Relaxed structures from a DFT study of Be on C's site in SiC (P63mc)

They can include metastable forms and reference structures, such as a clean host or a free molecule. Learned potentials proposed many of the starting structures, and made any amorphous part.

A periodic cell (BeC79Si80, net moment 2 μB), relaxed in HSE06:
160
Lattice="-6.1558 10.6622 0 7.6948 -2.6655 -10.0772 -12.3116 -5.3311 0" pbc="T T T"
Si -0.004 -5.334 -10.074
Si -7.708 2.664 -10.072
C -6.157 -5.323 -8.186
C -3.045 -5.295 -8.183
C -7.693 -2.665 -8.19
C -4.617 -2.666 -8.19
C -1.533 -2.651 -8.192
C 1.524 -2.663 -8.193
C 4.567 -2.66 -8.204
C -9.223 -0.005 -8.183
C -6.152 0.001 -8.187
C -3.078 -0.004 -8.19
C 0.005 0.006 -8.193
C 3.083 0.001 -8.19
Be -10.74 2.668 -8.233
C -7.639 2.674 -8.179
C -4.597 2.666 -8.19
C -1.539 2.652 -8.194
C 1.545 2.672 -8.188
C -6.15 5.335 -8.185
C -3.081 5.33 -8.193
C -0.018 5.29 -8.202
Si -0.005 -3.551 -7.56
Si -6.159 -3.546 -7.556
Si -3.065 -3.529 -7.557
Si -7.687 -0.895 -7.555
Si -4.616 -0.891 -7.562
Si -1.533 -0.88 -7.564
Si 1.541 -0.886 -7.564
Si 4.62 -0.889 -7.555
Si -6.122 1.778 -7.553
Si -3.071 1.77 -7.561
Si 0.007 1.781 -7.563
Si 3.08 1.778 -7.56
Si -4.614 4.442 -7.558
Si -1.553 4.42 -7.564
Si 1.543 4.45 -7.553
Si -3.106 7.106 -7.564
Si -4.58 -6.088 -7.462
Si -9.098 1.746 -7.451
Si -7.682 4.448 -7.545
Si -0.136 7.034 -7.547
C -7.688 -6.22 -5.661
C -9.232 -3.553 -5.665
C -6.157 -3.553 -5.661
C -3.076 -3.549 -5.665
C -10.768 -0.881 -5.66
C -7.692 -0.892 -5.66
C -4.619 -0.891 -5.67
C -1.537 -0.886 -5.672
C 1.542 -0.888 -5.671
C -12.323 1.771 -5.656
C -6.143 1.778 -5.657
C -3.074 1.776 -5.668
C 0.004 1.781 -5.671
C -4.614 4.443 -5.663
C -1.539 4.444 -5.672
C -6.156 7.109 -5.667
C -3.077 7.108 -5.671
C -9.19 1.762 -5.588
C -7.692 4.443 -5.65
C -10.766 4.48 -5.599
Si -3.081 -0.003 -5.054
Si 0.002 0.002 -5.052
Si -10.763 2.668 -5.052
Si -1.536 2.669 -5.052
Si -4.613 7.997 -5.05
Si -6.163 -5.32 -5.014
Si -7.695 -2.667 -5.036
Si -4.617 -2.665 -5.04
Si -1.54 -2.663 -5.05
Si -9.223 -0.013 -5.011
Si -6.153 -0.001 -5.039
Si 3.08 0 -5.045
Si -7.669 2.67 -5.006
Si -4.608 2.667 -5.037
Si 1.541 2.669 -5.045
Si -9.219 5.347 -5.012
Si -6.151 5.334 -5.037
Si -3.076 5.332 -5.041
Si 0 5.325 -5.034
Si -1.545 7.999 -5.033
C -9.232 -5.333 -3.159
C -10.773 -2.663 -3.159
C -4.621 -2.667 -3.152
C -6.159 -0.002 -3.151
C -3.091 -0.006 -3.174
C -0.005 -0.002 -3.166
C -10.774 2.664 -3.154
C -1.539 2.675 -3.171
C -3.076 5.333 -3.152
C -7.704 7.991 -3.169
C -4.609 7.993 -3.169
C -7.698 -2.668 -3.147
C -12.312 -0.002 -3.147
C -9.234 -0.009 -3.131
C -13.852 2.667 -3.146
C -7.683 2.671 -3.128
C -4.613 2.668 -3.149
C -12.319 5.334 -3.134
C -9.228 5.334 -3.133
C -6.151 5.334 -3.148
Si -1.562 0.897 -2.566
Si -6.159 8.866 -2.561
Si -10.771 -4.441 -2.54
Si -7.701 -4.442 -2.51
Si -12.312 -1.781 -2.523
Si -9.236 -1.783 -2.51
Si -6.159 -1.779 -2.519
Si -3.08 -1.778 -2.53
Si -13.851 0.889 -2.518
Si -10.774 0.888 -2.517
Si -7.694 0.888 -2.513
Si -4.621 0.889 -2.525
Si -15.393 3.556 -2.521
Si -12.312 3.553 -2.517
Si -9.234 3.552 -2.516
Si -6.147 3.559 -2.509
Si -3.074 3.556 -2.521
Si -10.774 6.22 -2.514
Si -7.691 6.22 -2.516
Si -4.613 6.223 -2.52
C -10.775 -4.443 -0.653
C -1.591 0.907 -0.7
C -6.165 8.839 -0.693
C -12.314 -1.782 -0.626
C -9.239 -1.783 -0.617
C -6.161 -1.779 -0.625
C -13.851 0.889 -0.624
C -10.777 0.886 -0.623
C -7.699 0.888 -0.622
C -4.63 0.889 -0.632
C -9.237 3.549 -0.624
C -15.394 3.556 -0.624
C -12.314 3.553 -0.622
C -6.151 3.558 -0.618
C -3.075 3.556 -0.624
C -13.858 6.218 -0.617
C -10.775 6.219 -0.623
C -7.697 6.212 -0.626
C -4.614 6.224 -0.623
C -9.238 8.884 -0.633
Si -0.067 -0.028 -0.163
Si -10.78 -2.676 0.001
Si -12.314 -0.004 -0.002
Si -9.237 -0.001 -0.002
Si -6.163 -0.001 -0.004
Si -3.091 0.002 -0.021
Si -13.854 2.667 0
Si -10.775 2.663 -0.001
Si -7.693 2.667 -0.003
Si -4.614 2.666 -0.002
Si -1.538 2.657 -0.008
Si -12.314 5.33 -0.001
Si -9.236 5.326 -0.004
Si -6.152 5.336 0.001
Si -3.078 5.332 -0.002
Si -10.776 7.996 -0.005
Si -7.698 7.989 -0.018
Si -4.623 8.006 -0.003

A periodic cell (BeC79Si80, charge -1, net moment 1 μB), relaxed in HSE06:
160
Lattice="-6.1558 10.6622 0 7.6948 -2.6655 -10.0772 -12.3116 -5.3311 0" pbc="T T T"
Si 1.544 2.675 -10.074
Si 0.005 5.337 -10.074
C -6.15 -5.336 -8.187
C -3.036 -5.288 -8.189
C -7.692 -2.665 -8.189
C -4.618 -2.669 -8.19
C 1.514 -2.664 -8.192
C 4.541 -2.672 -8.19
C -1.536 -2.648 -8.192
C -9.229 0.007 -8.184
C -6.154 0.001 -8.187
C -3.081 -0.008 -8.19
C 0.006 0.007 -8.193
C 3.085 0 -8.188
Be -10.815 2.624 -8.219
C -1.546 2.642 -8.192
C -7.629 2.679 -8.185
C -4.595 2.663 -8.189
C 1.546 2.675 -8.187
C -6.147 5.337 -8.187
C -3.086 5.325 -8.19
C -0.041 5.272 -8.188
Si -6.157 -3.56 -7.559
Si -3.065 -3.535 -7.562
Si -0.009 -3.549 -7.561
Si -7.696 -0.887 -7.558
Si -4.62 -0.895 -7.563
Si -1.533 -0.88 -7.564
Si 1.542 -0.888 -7.565
Si 4.626 -0.908 -7.558
Si -6.126 1.781 -7.557
Si -3.073 1.766 -7.561
Si 0.006 1.783 -7.565
Si 3.08 1.778 -7.562
Si -7.68 4.449 -7.553
Si -4.615 4.44 -7.559
Si -1.554 4.416 -7.562
Si 1.53 4.463 -7.556
Si -3.11 7.107 -7.562
Si -4.556 -6.145 -7.499
Si -9.131 1.795 -7.487
Si -0.107 7.05 -7.516
C -7.687 -6.229 -5.662
C -9.232 -3.554 -5.668
C -6.158 -3.556 -5.663
C -3.077 -3.551 -5.667
C -10.774 -0.877 -5.66
C -7.694 -0.891 -5.662
C -4.62 -0.893 -5.67
C -1.537 -0.886 -5.672
C 1.542 -0.889 -5.673
C -6.146 1.777 -5.659
C -3.077 1.772 -5.667
C 0.003 1.781 -5.672
C -7.692 4.443 -5.654
C -4.618 4.441 -5.662
C -1.547 4.435 -5.667
C -6.159 7.109 -5.666
C -3.088 7.104 -5.666
C -12.354 1.752 -5.605
C -9.197 1.768 -5.605
C -10.764 4.471 -5.616
Si -3.082 -0.005 -5.05
Si 0.004 0.003 -5.051
Si 3.086 -0.005 -5.051
Si -10.781 2.657 -5.064
Si 1.54 2.675 -5.051
Si -6.157 -5.33 -5.027
Si -7.695 -2.667 -5.041
Si -4.618 -2.669 -5.042
Si -1.542 -2.664 -5.047
Si -9.229 -0.003 -5.024
Si -6.156 -0.001 -5.041
Si -7.679 2.668 -5.015
Si -4.611 2.665 -5.037
Si -1.538 2.666 -5.048
Si -9.225 5.339 -5.02
Si -6.154 5.333 -5.037
Si -3.079 5.33 -5.04
Si -0.014 5.324 -5.022
Si -4.617 7.996 -5.047
Si -1.552 7.987 -5.021
C -9.226 -5.334 -3.169
C -10.771 -2.657 -3.169
C -7.695 -2.667 -3.151
C -4.618 -2.667 -3.152
C -6.157 0 -3.152
C -3.087 -0.007 -3.171
C 0.001 0.001 -3.169
C -10.774 2.664 -3.154
C -1.537 2.671 -3.168
C -7.702 7.994 -3.167
C -4.611 7.996 -3.166
C -12.314 -0.01 -3.134
C -9.233 -0.004 -3.138
C -13.86 2.669 -3.133
C -7.683 2.672 -3.132
C -4.612 2.667 -3.148
C -12.314 5.332 -3.14
C -9.226 5.334 -3.137
C -6.151 5.335 -3.147
C -3.077 5.332 -3.149
Si -10.758 -4.434 -2.551
Si -1.553 0.894 -2.553
Si -7.696 -4.443 -2.517
Si -12.31 -1.785 -2.518
Si -9.234 -1.779 -2.516
Si -6.156 -1.778 -2.52
Si -3.077 -1.777 -2.523
Si -13.851 0.888 -2.514
Si -10.775 0.888 -2.519
Si -7.694 0.89 -2.516
Si -4.616 0.887 -2.521
Si -15.395 3.56 -2.516
Si -12.312 3.551 -2.518
Si -9.235 3.552 -2.519
Si -6.147 3.56 -2.51
Si -3.072 3.554 -2.518
Si -10.771 6.219 -2.516
Si -7.69 6.223 -2.513
Si -4.613 6.226 -2.517
Si -6.157 8.874 -2.548
C -10.742 -4.424 -0.69
C -1.573 0.904 -0.693
C -6.159 8.855 -0.686
C -12.308 -1.785 -0.623
C -9.23 -1.774 -0.624
C -6.155 -1.776 -0.626
C -13.85 0.889 -0.62
C -10.774 0.887 -0.623
C -7.694 0.892 -0.625
C -4.621 0.888 -0.628
C -15.393 3.562 -0.621
C -12.311 3.554 -0.622
C -9.235 3.551 -0.624
C -6.148 3.56 -0.618
C -3.071 3.556 -0.623
C -13.846 6.221 -0.623
C -10.77 6.22 -0.624
C -7.694 6.219 -0.623
C -4.612 6.228 -0.621
C -9.233 8.885 -0.628
Si -0.005 0.008 -0.114
Si -10.768 -2.676 -0.004
Si -7.693 -2.665 0
Si -15.389 0.001 0
Si -12.312 -0.007 -0.002
Si -9.233 0.002 -0.003
Si -6.158 0.001 -0.002
Si -3.073 0.001 0
Si -1.532 2.648 -0.004
Si -13.855 2.669 0
Si -10.774 2.663 -0.001
Si -7.691 2.669 -0.003
Si -4.609 2.665 0
Si -15.396 5.34 -0.001
Si -12.308 5.332 -0.001
Si -9.231 5.329 -0.001
Si -10.77 7.998 0
Si -4.628 8.015 0.001

A periodic cell (BeC79Si80, charge -2), relaxed in HSE06:
160
Lattice="-6.1558 10.6622 0 7.6948 -2.6655 -10.0772 -12.3116 -5.3311 0" pbc="T T T"
Si 0.01 -5.325 -10.071
Si -1.529 -2.662 -10.072
Si 4.605 -2.66 -10.066
Si 0.001 -0.016 -10.069
Si 3.077 -0.015 -10.067
Si 6.152 -0.003 -10.074
Si -4.613 2.672 -10.076
Si -1.54 2.664 -10.075
Si -3.089 5.34 -10.069
C -6.157 -5.331 -8.185
C -3.086 -5.337 -8.19
C -4.643 -2.667 -8.192
C -1.607 -2.67 -8.19
Be 1.537 -2.667 -8.176
C 4.683 -2.667 -8.184
C -7.692 -2.643 -8.191
C -9.235 -0.006 -8.191
C -6.152 0.006 -8.194
C -3.078 -0.001 -8.189
C -0.028 0.049 -8.187
C 3.109 0.056 -8.185
C -7.7 2.643 -8.192
C -10.749 2.661 -8.189
C -4.613 2.667 -8.189
C -1.536 2.667 -8.189
C 1.537 2.669 -8.189
C -6.192 5.275 -8.189
C -3.047 5.283 -8.187
C 0.006 5.329 -8.188
Si -4.619 -6.223 -7.562
Si -6.169 -3.553 -7.563
Si -3.101 -3.552 -7.565
Si -7.689 -0.88 -7.564
Si -4.616 -0.889 -7.566
Si -1.527 -0.898 -7.564
Si 4.605 -0.895 -7.56
Si -9.227 1.768 -7.562
Si -6.15 1.781 -7.566
Si -3.074 1.778 -7.564
Si -0.012 1.782 -7.562
Si 3.087 1.793 -7.563
Si -7.703 4.422 -7.565
Si -1.538 4.43 -7.561
Si 1.537 4.438 -7.564
Si -4.616 4.459 -7.563
Si 0.022 7.111 -7.561
Si -0.06 -3.588 -7.539
Si 1.54 -0.826 -7.537
Si -3.022 7.078 -7.537
C -7.7 -6.222 -5.657
C -6.161 -3.555 -5.667
C -3.088 -3.557 -5.668
C -9.233 -3.546 -5.666
C -10.774 -0.891 -5.669
C -7.692 -0.885 -5.671
C -4.616 -0.89 -5.672
C -1.532 -0.894 -5.663
C -12.301 1.775 -5.661
C -9.231 1.773 -5.666
C -6.153 1.779 -5.672
C -3.077 1.777 -5.667
C -0.004 1.782 -5.661
C -10.775 4.44 -5.664
C -7.702 4.435 -5.668
C -1.536 4.436 -5.661
C -4.617 4.451 -5.663
C 1.539 -0.846 -5.615
C -6.195 7.085 -5.615
C -3.04 7.087 -5.614
Si -3.069 -0.006 -5.05
Si -4.618 7.996 -5.092
Si -9.239 -5.323 -5.03
Si -6.163 -5.334 -5.043
Si -7.7 -2.664 -5.047
Si -4.617 -2.668 -5.048
Si -1.545 -2.675 -5.03
Si -9.236 -0.005 -5.048
Si -6.152 0.002 -5.047
Si 0.004 0.005 -5.029
Si -13.845 2.658 -5.029
Si -10.769 2.663 -5.04
Si -7.693 2.666 -5.047
Si -4.615 2.676 -5.05
Si -1.539 2.665 -5.039
Si 1.537 2.663 -5.043
Si -9.234 5.33 -5.044
Si -6.166 5.33 -5.03
Si -3.07 5.332 -5.029
Si -0.001 5.33 -5.043
C -10.775 -2.667 -3.151
C -7.701 -2.668 -3.166
C -4.612 -2.667 -3.167
C -12.313 -0.002 -3.152
C -9.241 -0.006 -3.168
C -6.156 0 -3.166
C -3.073 -0.004 -3.167
C -10.769 2.665 -3.151
C -7.693 2.67 -3.166
C -4.617 2.671 -3.166
C -12.309 5.333 -3.152
C -9.233 5.331 -3.153
C -4.618 7.995 -3.162
C -9.226 -5.327 -3.139
C -0.007 0.003 -3.138
C -13.841 2.67 -3.138
C -1.542 2.663 -3.148
C -6.158 5.321 -3.138
C -3.078 5.323 -3.138
C -7.704 8 -3.138
Si -10.773 -4.445 -2.518
Si -7.692 -4.44 -2.515
Si -12.314 -1.779 -2.519
Si -9.233 -1.777 -2.521
Si -6.156 -1.788 -2.538
Si -3.083 -1.773 -2.515
Si -13.853 0.889 -2.519
Si -10.772 0.886 -2.52
Si -7.705 0.893 -2.539
Si -4.606 0.894 -2.539
Si -1.543 0.886 -2.512
Si -6.155 3.547 -2.515
Si -15.394 3.551 -2.525
Si -12.307 3.557 -2.514
Si -9.229 3.553 -2.519
Si -3.082 3.551 -2.513
Si -10.77 6.223 -2.52
Si -7.694 6.219 -2.517
Si -4.619 6.222 -2.524
Si -6.154 8.882 -2.523
C -6.157 -1.808 -0.681
C -7.723 0.902 -0.681
C -4.59 0.904 -0.68
C -10.77 -4.443 -0.624
C -12.313 -1.778 -0.624
C -9.233 -1.777 -0.627
C -13.852 0.89 -0.626
C -10.778 0.887 -0.628
C -1.537 0.887 -0.621
C -6.156 3.547 -0.622
C -15.392 3.551 -0.627
C -12.307 3.557 -0.622
C -9.232 3.556 -0.628
C -3.078 3.555 -0.622
C -13.85 6.217 -0.624
C -10.769 6.22 -0.629
C -7.695 6.219 -0.623
C -4.62 6.218 -0.625
C -9.238 8.888 -0.622
C -6.156 8.884 -0.624
Si -6.156 0 -0.051
Si -10.769 -2.664 0
Si -12.314 0 -0.001
Si 0.001 0 0
Si -13.849 2.668 -0.005
Si -10.767 2.664 0
Si -15.387 5.328 -0.002
Si -6.158 5.323 0
Si -3.08 5.331 -0.002
Si -7.701 7.999 0.001
Si -4.619 7.994 -0.003
